Relaxed structures: Pm-3n Nb3Te(100) on P63/mmc Ti2InN(0001)

3 cells of Nb3Te(100) on 10 of Ti2InN(0001), with [010] along [1-100]; the film is strained by +1.1% and −2.8% in the plane and +0.7% along its normal. The learned potential PET-MAD placed the film on the substrate, for up to three pairs of terminations. DFT then relaxed up to 6 Å on each side of the interface, with the rest of the substrate held and the rest of the film rigid, and the same atoms of each slab alone.

The interface (20 In, 20 N, 45 Nb, 15 Te and 40 Ti atoms), relaxed in r2SCAN+rVV10:
140
Lattice="0 5.3086 0 -15.3247 0 0 0 0 38.4" pbc="T T F"
In -12.268 1.757 6.56
In -9.203 1.757 6.56
In -6.138 1.757 6.56
In -3.073 1.757 6.56
In -0.008 1.757 6.56
In -13.8 4.412 6.56
In -10.736 4.412 6.56
In -7.671 4.412 6.56
In -4.606 4.412 6.56
In -1.541 4.412 6.56
Ti -13.796 0.88 9.015
Ti -10.731 0.88 9.015
Ti -7.666 0.88 9.015
Ti -4.601 0.88 9.015
Ti -1.536 0.88 9.015
Ti -12.263 3.534 9.015
Ti -9.198 3.534 9.015
Ti -6.133 3.534 9.015
Ti -3.068 3.534 9.015
Ti -0.004 3.534 9.015
N -13.796 2.651 10.125
N -10.732 2.651 10.125
N -7.667 2.651 10.125
N -4.602 2.651 10.125
N -1.537 2.651 10.125
N -12.264 5.306 10.125
N -9.199 5.306 10.125
N -6.134 5.306 10.125
N -3.069 5.306 10.125
N -0.004 5.306 10.125
Ti -12.263 1.766 11.227
Ti -9.198 1.766 11.227
Ti -6.133 1.766 11.227
Ti -3.068 1.766 11.227
Ti -0.003 1.766 11.227
Ti -13.795 4.42 11.227
Ti -10.73 4.42 11.227
Ti -7.665 4.42 11.227
Ti -4.601 4.42 11.227
Ti -1.536 4.42 11.227
In -13.792 0.885 13.583
In -10.727 0.885 13.583
In -7.662 0.885 13.583
In -4.597 0.885 13.583
In -1.532 0.885 13.583
In -12.26 3.539 13.583
In -9.195 3.539 13.583
In -6.13 3.539 13.583
In -3.065 3.539 13.583
In 0 3.539 13.583
Ti -6.13 1.729 15.901
Ti -7.727 4.465 15.93
Ti -4.535 4.466 15.929
Ti -9.21 1.743 16.007
Ti -3.053 1.744 16.007
Ti -12.227 1.751 15.984
Ti -0.035 1.752 15.983
Ti -13.792 4.432 15.988
Ti -10.716 4.44 15.994
Ti -1.546 4.44 15.993
N -6.13 0.053 16.984
N -13.793 2.601 17.039
N -7.698 2.612 16.986
N -4.564 2.614 16.985
N -12.223 0.046 17.118
N -3.082 0.005 17.149
N -0.04 0.045 17.116
N -10.707 2.646 17.07
N -1.556 2.645 17.069
N -9.18 0.007 17.15
Ti -6.131 3.54 17.827
Ti -15.281 3.557 18.132
Ti -12.306 3.559 18.137
Ti -13.795 0.881 18.224
Ti -7.602 0.886 18.333
Ti -4.654 0.885 18.336
Ti -9.1 3.531 18.258
Ti -3.161 3.529 18.26
Ti -10.638 0.86 18.38
Ti -1.626 0.859 18.379
Nb -6.11 3.494 20.067
Nb -11.14 3.447 20.176
Nb -1.098 3.452 20.173
Nb -13.777 2.143 21.004
Nb -13.778 4.753 21.02
Te -6.117 0.847 21.062
Nb -8.712 2.165 21.139
Nb -3.521 2.166 21.141
Te -11.255 0.792 21.246
Te -0.976 0.795 21.241
Nb -8.685 4.786 21.167
Nb -3.546 4.787 21.171
Nb -11.234 3.469 22.612
Nb -6.115 3.487 22.562
Nb -0.997 3.469 22.611
Nb -9.948 0.815 23.847
Nb -7.378 0.822 23.812
Nb -4.853 0.822 23.812
Nb -2.283 0.815 23.845
Te -13.778 3.474 23.846
Te -8.659 3.469 23.845
Te -3.571 3.469 23.846
Nb -15.05 0.82 23.871
Nb -12.506 0.82 23.872
Nb -11.225 3.477 25.226
Nb -6.116 3.474 25.219
Nb -1.006 3.477 25.227
Te -11.224 0.822 26.498
Te -6.115 0.822 26.498
Te -1.007 0.822 26.498
Nb -13.778 2.155 26.5
Nb -8.67 2.155 26.5
Nb -3.562 2.155 26.5
Nb -13.778 4.795 26.498
Nb -8.669 4.795 26.498
Nb -3.561 4.795 26.498
Nb -11.222 3.476 27.832
Nb -6.114 3.476 27.832
Nb -1.006 3.476 27.832
Te -13.776 3.474 29.048
Te -8.668 3.474 29.048
Te -3.559 3.474 29.048
Nb -15.056 0.819 29.167
Nb -12.501 0.821 29.166
Nb -9.948 0.819 29.167
Nb -7.392 0.821 29.166
Nb -4.84 0.819 29.167
Nb -2.284 0.821 29.166
Nb -11.221 3.473 30.563
Nb -6.112 3.473 30.563
Nb -1.004 3.473 30.563
Nb -13.776 2.21 31.567
Nb -8.668 2.21 31.567
Nb -3.56 2.21 31.567
Nb -13.778 4.744 31.565
Nb -8.669 4.744 31.565
Nb -3.561 4.744 31.565
Te -11.223 0.815 31.95
Te -6.114 0.815 31.95
Te -1.006 0.815 31.95

The strained slab of Pm-3n Nb3Te(100) alone (45 Nb and 15 Te atoms), relaxed in r2SCAN+rVV10:
60
Lattice="0 5.3086 0 -15.3247 0 0 0 0 25.6" pbc="T T F"
Nb -11.231 3.506 6.833
Nb -6.123 3.506 6.833
Nb -1.016 3.506 6.833
Te -11.223 0.852 7.876
Te -6.115 0.851 7.876
Te -1.007 0.852 7.876
Nb -13.778 2.236 8.062
Nb -8.67 2.235 8.063
Nb -3.562 2.235 8.063
Nb -13.778 4.776 8.063
Nb -8.67 4.776 8.062
Nb -3.562 4.776 8.062
Nb -11.226 3.506 9.318
Nb -6.117 3.506 9.318
Nb -1.009 3.506 9.318
Nb -15.067 0.852 10.604
Nb -12.492 0.852 10.603
Nb -9.959 0.852 10.604
Nb -7.384 0.852 10.603
Nb -4.851 0.852 10.604
Nb -2.275 0.852 10.603
Te -13.779 3.506 10.666
Te -8.671 3.506 10.666
Te -3.563 3.506 10.666
Nb -11.225 3.506 11.975
Nb -6.117 3.506 11.975
Nb -1.008 3.506 11.975
Te -11.225 0.852 13.283
Te -6.117 0.852 13.283
Te -1.008 0.852 13.283
Nb -13.78 2.186 13.285
Nb -8.671 2.186 13.285
Nb -3.563 2.186 13.285
Nb -13.779 4.826 13.284
Nb -8.671 4.826 13.284
Nb -3.562 4.826 13.284
Nb -11.223 3.506 14.617
Nb -6.115 3.506 14.617
Nb -1.007 3.506 14.617
Te -13.777 3.504 15.833
Te -8.669 3.504 15.833
Te -3.561 3.504 15.833
Nb -15.058 0.849 15.952
Nb -9.95 0.849 15.952
Nb -4.841 0.849 15.952
Nb -12.502 0.852 15.951
Nb -7.394 0.852 15.951
Nb -2.285 0.852 15.951
Nb -11.222 3.503 17.348
Nb -6.114 3.503 17.348
Nb -1.006 3.503 17.348
Nb -13.779 4.774 18.35
Nb -8.671 4.774 18.35
Nb -3.562 4.774 18.35
Nb -13.778 2.24 18.352
Nb -8.669 2.24 18.352
Nb -3.561 2.24 18.352
Te -11.224 0.846 18.735
Te -6.116 0.846 18.735
Te -1.007 0.846 18.735

The interface (20 In, 20 N, 45 Nb, 15 Te and 40 Ti atoms), relaxed in r2SCAN+rVV10:
140
Lattice="0 5.3086 0 -15.3247 0 0 0 0 40.32" pbc="T T F"
In -12.268 1.757 7.367
In -9.203 1.757 7.367
In -6.138 1.757 7.367
In -3.073 1.757 7.367
In -0.008 1.757 7.367
In -13.8 4.412 7.367
In -10.736 4.412 7.367
In -7.671 4.412 7.367
In -4.606 4.412 7.367
In -1.541 4.412 7.367
Ti -13.796 0.88 9.822
Ti -10.731 0.88 9.822
Ti -7.666 0.88 9.822
Ti -4.601 0.88 9.822
Ti -1.536 0.88 9.822
Ti -12.263 3.534 9.822
Ti -9.198 3.534 9.822
Ti -6.133 3.534 9.822
Ti -3.068 3.534 9.822
Ti -0.004 3.534 9.822
N -13.796 2.651 10.931
N -10.732 2.651 10.931
N -7.667 2.651 10.931
N -4.602 2.651 10.931
N -1.537 2.651 10.931
N -12.264 5.306 10.931
N -9.199 5.306 10.931
N -6.134 5.306 10.931
N -3.069 5.306 10.931
N -0.004 5.306 10.931
Ti -12.263 1.766 12.033
Ti -9.198 1.766 12.033
Ti -6.133 1.766 12.033
Ti -3.068 1.766 12.033
Ti -0.003 1.766 12.033
Ti -13.795 4.42 12.033
Ti -10.73 4.42 12.033
Ti -7.665 4.42 12.033
Ti -4.601 4.42 12.033
Ti -1.536 4.42 12.033
In -13.792 0.885 14.389
In -10.727 0.885 14.389
In -7.662 0.885 14.389
In -4.597 0.885 14.389
In -1.532 0.885 14.389
In -12.26 3.539 14.389
In -9.195 3.539 14.389
In -6.13 3.539 14.389
In -3.065 3.539 14.389
In 0 3.539 14.389
Ti -12.255 1.772 16.75
Ti -9.203 1.767 16.743
Ti -3.064 1.746 16.784
Ti -6.122 1.765 16.772
Ti -0.007 1.771 16.771
Ti -13.793 4.422 16.768
Ti -10.732 4.427 16.764
Ti -7.659 4.427 16.761
Ti -4.611 4.442 16.789
Ti -1.518 4.437 16.79
N -10.724 2.646 17.843
N -7.658 2.67 17.838
N -15.303 0.003 17.903
N -12.245 0.001 17.866
N -9.217 0.004 17.853
N -6.151 0 17.908
N -3.06 0.005 17.872
N -4.607 2.639 17.862
N -1.525 2.639 17.866
N -13.789 2.684 17.86
Ti -13.752 0.925 18.949
Ti -7.71 0.919 18.95
Ti -10.736 0.899 19.022
Ti -12.232 3.509 19.03
Ti -9.194 3.509 18.985
Ti -6.127 3.506 19.035
Ti -3.069 3.51 18.953
Ti -4.633 0.883 19.066
Ti -1.486 0.883 19.065
Ti -0.01 3.512 19.052
Te -13.46 4.683 21.258
Te -8.221 4.763 21.269
Te -3.161 5.028 21.291
Nb -14.709 2.037 21.42
Nb -12.122 2.018 21.434
Nb -9.566 2.112 21.42
Nb -6.967 2.105 21.417
Nb -4.447 2.376 21.465
Nb -1.904 2.359 21.451
Nb -10.843 4.714 22.34
Nb -0.636 4.846 22.498
Nb -5.702 4.886 22.483
Nb -13.387 0.785 23.921
Nb -8.283 0.807 23.925
Nb -13.377 3.475 23.95
Nb -8.298 3.496 23.942
Nb -3.174 3.554 23.94
Nb -3.178 0.878 23.981
Te -10.835 2.124 23.974
Te -5.739 2.195 23.988
Te -0.612 2.178 23.986
Nb -10.834 4.791 25.164
Nb -5.733 4.843 25.197
Nb -0.617 4.83 25.202
Nb -14.668 2.165 26.566
Nb -12.115 2.168 26.566
Nb -9.559 2.165 26.566
Nb -7.006 2.168 26.566
Nb -4.451 2.165 26.566
Nb -1.898 2.168 26.566
Te -13.39 4.82 26.567
Te -8.282 4.82 26.567
Te -3.174 4.82 26.567
Nb -10.836 4.821 27.898
Nb -5.728 4.821 27.898
Nb -0.62 4.821 27.898
Nb -13.392 0.823 29.233
Nb -8.284 0.823 29.233
Nb -3.176 0.823 29.233
Te -10.837 2.167 29.159
Te -5.729 2.167 29.159
Te -0.621 2.167 29.159
Nb -13.392 3.512 29.235
Nb -8.284 3.512 29.235
Nb -3.175 3.512 29.235
Nb -10.835 4.822 30.536
Nb -5.726 4.822 30.536
Nb -0.618 4.822 30.536
Nb -14.713 2.172 31.763
Nb -12.074 2.174 31.763
Nb -9.605 2.172 31.763
Nb -6.966 2.174 31.763
Nb -4.496 2.172 31.763
Nb -1.858 2.174 31.763
Te -13.391 4.827 32.008
Te -8.283 4.827 32.008
Te -3.174 4.827 32.008
Nb -10.839 4.822 33.03
Nb -5.731 4.822 33.03
Nb -0.623 4.822 33.03

The strained slab of Pm-3n Nb3Te(100) alone (45 Nb and 15 Te atoms), relaxed in r2SCAN+rVV10:
60
Lattice="0 5.3086 0 -15.3247 0 0 0 0 25.6" pbc="T T F"
Te -13.385 4.829 6.855
Te -8.277 4.829 6.855
Te -3.169 4.829 6.855
Nb -14.724 2.174 7.248
Nb -12.047 2.175 7.248
Nb -9.616 2.174 7.248
Nb -6.939 2.175 7.248
Nb -4.508 2.174 7.248
Nb -1.83 2.175 7.248
Nb -10.831 4.829 8.22
Nb -5.723 4.829 8.22
Nb -0.615 4.829 8.22
Nb -13.385 0.828 9.641
Nb -8.277 0.828 9.642
Nb -3.169 0.828 9.642
Nb -13.385 3.521 9.641
Nb -8.277 3.521 9.641
Nb -3.169 3.521 9.641
Te -10.831 2.175 9.737
Te -5.723 2.175 9.737
Te -0.615 2.175 9.737
Nb -10.831 4.829 10.914
Nb -5.723 4.829 10.914
Nb -0.615 4.829 10.914
Nb -14.662 2.174 12.295
Nb -12.109 2.177 12.294
Nb -9.554 2.174 12.295
Nb -7.001 2.177 12.294
Nb -4.446 2.174 12.295
Nb -1.893 2.177 12.294
Te -13.385 4.828 12.296
Te -8.277 4.828 12.296
Te -3.168 4.828 12.296
Nb -10.831 4.829 13.627
Nb -5.723 4.829 13.627
Nb -0.615 4.829 13.627
Te -10.832 2.176 14.887
Te -5.723 2.176 14.887
Te -0.615 2.176 14.887
Nb -13.387 0.832 14.961
Nb -8.278 0.832 14.961
Nb -3.17 0.832 14.961
Nb -13.386 3.521 14.963
Nb -8.278 3.521 14.963
Nb -3.17 3.521 14.963
Nb -10.829 4.831 16.265
Nb -5.721 4.831 16.265
Nb -0.613 4.831 16.265
Nb -14.707 2.18 17.492
Nb -12.069 2.183 17.491
Nb -9.599 2.18 17.492
Nb -6.961 2.183 17.491
Nb -4.491 2.18 17.492
Nb -1.852 2.183 17.491
Te -13.385 4.836 17.736
Te -8.277 4.836 17.736
Te -3.169 4.836 17.736
Nb -10.834 4.831 18.758
Nb -5.726 4.831 18.758
Nb -0.617 4.831 18.758

The interface (20 In, 20 N, 45 Nb, 15 Te and 40 Ti atoms), relaxed in r2SCAN+rVV10:
140
Lattice="0 5.3086 0 -15.3247 0 0 0 0 40.32" pbc="T T F"
Ti -15.323 1.763 7.401
Ti -12.258 1.763 7.401
Ti -9.193 1.763 7.401
Ti -6.128 1.763 7.401
Ti -3.063 1.763 7.401
Ti -13.79 4.417 7.401
Ti -10.725 4.417 7.401
Ti -7.66 4.417 7.401
Ti -4.595 4.417 7.401
Ti -1.53 4.417 7.401
N -13.792 2.652 8.501
N -10.727 2.652 8.501
N -7.662 2.652 8.501
N -4.597 2.652 8.501
N -1.532 2.652 8.501
N -12.26 5.306 8.501
N -9.195 5.306 8.501
N -6.13 5.306 8.501
N -3.065 5.306 8.501
N 0 5.306 8.501
Ti -13.792 0.881 9.584
Ti -10.727 0.881 9.584
Ti -7.662 0.881 9.584
Ti -4.597 0.881 9.584
Ti -1.532 0.881 9.584
Ti -12.259 3.535 9.584
Ti -9.194 3.535 9.584
Ti -6.129 3.535 9.584
Ti -3.064 3.535 9.584
Ti 0.001 3.535 9.584
In -12.26 1.77 11.944
In -9.195 1.77 11.944
In -6.13 1.77 11.944
In -3.065 1.77 11.944
In 0 1.77 11.944
In -13.792 4.424 11.944
In -10.727 4.424 11.944
In -7.662 4.424 11.944
In -4.597 4.424 11.944
In -1.532 4.424 11.944
Ti -13.792 0.879 14.319
Ti -10.734 0.882 14.323
Ti -7.676 0.893 14.305
Ti -4.584 0.893 14.305
Ti -1.525 0.882 14.323
Ti -12.259 3.53 14.324
Ti -9.205 3.541 14.309
Ti -6.13 3.546 14.302
Ti -3.054 3.541 14.309
Ti 0 3.529 14.324
N -9.208 0.024 15.425
N -3.051 0.024 15.425
N -10.74 2.641 15.442
N -1.519 2.642 15.442
N -13.792 2.656 15.443
N -7.656 2.667 15.403
N -4.603 2.667 15.403
N -12.246 5.293 15.436
N -6.13 5.306 15.396
N -0.013 5.293 15.436
Ti -6.13 1.766 16.487
Ti -13.792 4.43 16.538
Ti -10.704 4.408 16.545
Ti -7.685 4.44 16.5
Ti -4.574 4.441 16.5
Ti -1.555 4.407 16.545
Ti -15.302 1.746 16.559
Ti -12.282 1.746 16.559
Ti -9.173 1.797 16.552
Ti -3.087 1.797 16.551
In -6.129 3.493 18.675
In -1.583 0.95 18.797
In -10.676 0.95 18.797
In -15.277 3.449 18.862
In -12.307 3.449 18.862
In -7.673 0.933 18.956
In -4.586 0.933 18.956
In -9.115 3.591 19.289
In -3.144 3.591 19.289
In -13.792 0.779 19.37
Nb -11.264 4.816 21.112
Nb -0.995 4.816 21.112
Nb -6.13 4.868 21.056
Nb -13.792 3.547 22.124
Nb -8.664 0.821 22.159
Nb -3.595 0.821 22.158
Te -11.246 2.16 22.201
Te -6.13 2.238 22.171
Te -1.012 2.16 22.201
Nb -13.792 0.78 22.349
Nb -8.718 3.602 22.304
Nb -3.541 3.603 22.304
Nb -11.237 4.839 23.63
Nb -1.022 4.839 23.63
Nb -6.129 4.85 23.607
Nb -15.074 2.193 24.881
Nb -12.509 2.193 24.881
Nb -9.964 2.183 24.873
Nb -7.398 2.191 24.861
Nb -4.861 2.191 24.861
Nb -2.295 2.183 24.874
Te -13.792 4.824 24.912
Te -8.678 4.856 24.902
Te -3.581 4.856 24.902
Nb -11.235 4.842 26.247
Nb -1.024 4.842 26.247
Nb -6.129 4.855 26.24
Nb -13.792 0.856 27.54
Nb -8.683 0.856 27.54
Nb -3.575 0.856 27.54
Te -11.238 2.191 27.54
Te -6.13 2.191 27.54
Te -1.021 2.191 27.54
Nb -13.793 3.525 27.541
Nb -8.684 3.525 27.541
Nb -3.576 3.525 27.541
Nb -11.236 4.846 28.873
Nb -6.128 4.846 28.873
Nb -1.02 4.846 28.873
Te -13.79 4.843 30.09
Te -8.682 4.843 30.09
Te -3.574 4.843 30.09
Nb -15.071 2.188 30.209
Nb -12.515 2.191 30.208
Nb -9.962 2.188 30.209
Nb -7.407 2.191 30.208
Nb -4.854 2.188 30.209
Nb -2.298 2.191 30.208
Nb -11.235 4.842 31.605
Nb -6.127 4.842 31.605
Nb -1.018 4.842 31.605
Nb -13.792 0.805 32.607
Nb -8.684 0.805 32.607
Nb -3.575 0.805 32.607
Nb -13.79 3.579 32.609
Nb -8.682 3.579 32.609
Nb -3.574 3.579 32.609
Te -11.237 2.185 32.992
Te -6.128 2.185 32.992
Te -1.02 2.185 32.992
